Relaxed structures: Cmc21 WP2(111) on P-3m1 BaMg2P2(0001)

2 cells of WP2(111) on 4 of BaMg2P2(0001), with [11-2] along [1-100]; the film is strained by −0.6% and −2.4% in the plane and +0.7% along its normal. The learned potential PET-MAD placed the film on the substrate, for up to three pairs of terminations. DFT then relaxed up to 6 Å on each side of the interface, with the rest of the substrate held and the rest of the film rigid, and the same atoms of each slab alone.

The interface (12 Ba, 24 Mg, 64 P and 20 W atoms), relaxed in r2SCAN+rVV10:
120
Lattice="0 7.5345 0 -8.7 0 0 0 0 48" pbc="T T F"
Mg -6.531 1.257 6.882
Mg -2.181 1.257 6.882
Mg -4.356 5.025 6.882
Mg -0.006 5.025 6.882
P -4.354 2.511 7.434
P -0.004 2.511 7.434
P -6.529 6.279 7.434
P -2.179 6.279 7.434
Ba -8.699 0.003 9.615
Ba -4.349 0.003 9.615
Ba -6.524 3.77 9.615
Ba -2.174 3.77 9.615
P -6.525 1.256 11.701
P -2.175 1.256 11.701
P -4.35 5.023 11.701
P 0 5.023 11.701
Mg -4.35 2.511 12.459
Mg 0 2.511 12.459
Mg -6.525 6.279 12.459
Mg -2.175 6.279 12.459
Mg -6.525 1.256 14.317
Mg -2.175 1.256 14.317
Mg -4.35 5.023 14.317
Mg 0 5.023 14.317
P -4.35 2.511 15.076
P 0 2.511 15.076
P -6.525 6.279 15.076
P -2.175 6.279 15.076
Ba -4.35 0 17.177
Ba 0 0 17.177
Ba -6.525 3.767 17.177
Ba -2.175 3.767 17.177
P -6.525 1.256 19.279
P -2.175 1.256 19.279
P -4.35 5.023 19.279
P 0 5.023 19.279
Mg -4.35 2.511 20.038
Mg 0 2.511 20.038
Mg -6.525 6.279 20.038
Mg -2.175 6.279 20.038
Mg -6.525 1.256 21.895
Mg -2.175 1.256 21.895
Mg -4.35 5.023 21.895
Mg 0 5.023 21.895
P -4.35 2.511 22.654
P 0 2.511 22.654
P -6.525 6.279 22.654
P -2.175 6.279 22.654
Ba -4.302 0.026 24.709
Ba -6.53 3.806 24.712
Ba -0.043 7.525 24.706
Ba -2.112 3.728 24.883
P -6.574 1.255 26.474
P -4.321 5.001 26.561
P -2.35 1.365 27.191
P -8.606 5.394 27.53
Mg -6.133 6.476 27.556
Mg -4.733 2.664 27.658
Mg -8.588 1.583 27.886
Mg -2.474 6.331 27.86
P -0.293 3.837 29.094
P -4.655 0.082 29.326
W -3.004 1.659 29.744
W -7.493 5.482 29.871
P -2.252 3.963 30.215
P -5.143 4.998 30.19
P -6.609 0.218 30.302
P -0.736 1.167 30.359
W -7.502 2.522 30.562
P -5.03 2.864 30.607
W -3.175 6.265 30.639
P -0.735 6.607 30.765
P -3.139 0.783 32.003
P -7.497 4.534 32.013
W -1.41 2.462 32.303
W -5.766 6.21 32.311
P -7.805 1.81 32.869
P -3.478 5.559 32.915
P -4.935 0.839 33.149
W -5.797 3.156 33.154
P -0.576 4.612 33.167
W -1.463 6.93 33.169
P -3.389 3.489 33.388
P -7.741 7.271 33.39
P -1.454 1.407 34.573
P -5.809 5.163 34.567
W -8.445 3.096 34.947
W -4.095 6.863 34.947
P -6.148 2.443 35.522
P -1.798 6.21 35.522
W -8.469 0.006 35.772
P -3.23 1.477 35.767
W -4.119 3.774 35.772
P -7.58 5.244 35.767
P -6.059 0.374 36.023
P -1.709 4.141 36.023
P -8.496 2.028 37.187
P -4.146 5.795 37.187
W -6.775 3.721 37.549
W -2.425 7.488 37.549
P -4.487 3.056 38.124
P -0.137 6.823 38.124
W -6.838 0.655 38.384
P -1.579 2.12 38.38
W -2.488 4.423 38.384
P -5.929 5.887 38.38
P -4.399 0.963 38.581
P -0.049 4.731 38.581
P -6.839 2.703 39.936
P -2.489 6.47 39.936
W -0.787 0.637 40.098
W -5.137 4.405 40.098
P -7.216 0.014 40.848
W -5.099 1.256 40.755
P -2.866 3.782 40.848
W -0.749 5.023 40.755
P -0.015 2.78 41.003
P -4.365 6.547 41.003
P -2.742 1.627 41.176
P -7.092 5.394 41.176

The strained slab of Cmc21 WP2(111) alone (40 P and 20 W atoms), relaxed in r2SCAN+rVV10:
60
Lattice="0 7.5345 0 -8.7 0 0 0 0 25.6" pbc="T T F"
P -4.625 0.106 6.777
P -0.275 3.874 6.777
W -3.156 1.717 7.536
W -7.506 5.484 7.536
P -6.609 0.192 7.825
P -0.821 1.249 7.8
P -2.259 3.959 7.825
P -5.171 5.017 7.8
W -7.551 2.547 8.187
W -3.201 6.314 8.187
P -5.093 2.913 8.319
P -0.743 6.68 8.319
P -3.199 0.801 9.621
P -7.549 4.568 9.621
W -1.438 2.479 9.922
W -5.788 6.247 9.922
P -7.86 1.822 10.483
P -3.51 5.589 10.483
P -4.983 0.859 10.777
W -5.847 3.186 10.765
P -0.633 4.626 10.777
W -1.497 6.953 10.765
P -3.421 3.517 11.001
P -7.771 7.284 11.001
P -1.494 1.421 12.175
P -5.844 5.188 12.175
W -8.483 3.116 12.552
W -4.133 6.883 12.552
P -6.186 2.463 13.127
P -1.836 6.23 13.127
W -8.508 0.026 13.377
P -3.268 1.497 13.372
W -4.158 3.794 13.377
P -7.618 5.264 13.372
P -6.097 0.394 13.628
P -1.747 4.162 13.628
P -8.535 2.048 14.792
P -4.185 5.815 14.792
W -6.813 3.741 15.154
W -2.463 7.508 15.154
P -4.526 3.076 15.728
P -0.176 6.843 15.728
W -6.877 0.675 15.988
P -1.618 2.14 15.985
W -2.527 4.443 15.988
P -5.968 5.907 15.985
P -4.437 0.983 16.186
P -0.087 4.751 16.186
P -6.877 2.723 17.541
P -2.527 6.49 17.541
W -0.826 0.657 17.703
W -5.176 4.425 17.703
W -5.137 1.276 18.36
W -0.787 5.043 18.36
P -7.254 0.034 18.453
P -2.904 3.802 18.453
P -0.054 2.8 18.608
P -4.404 6.567 18.608
P -2.781 1.647 18.781
P -7.131 5.414 18.781
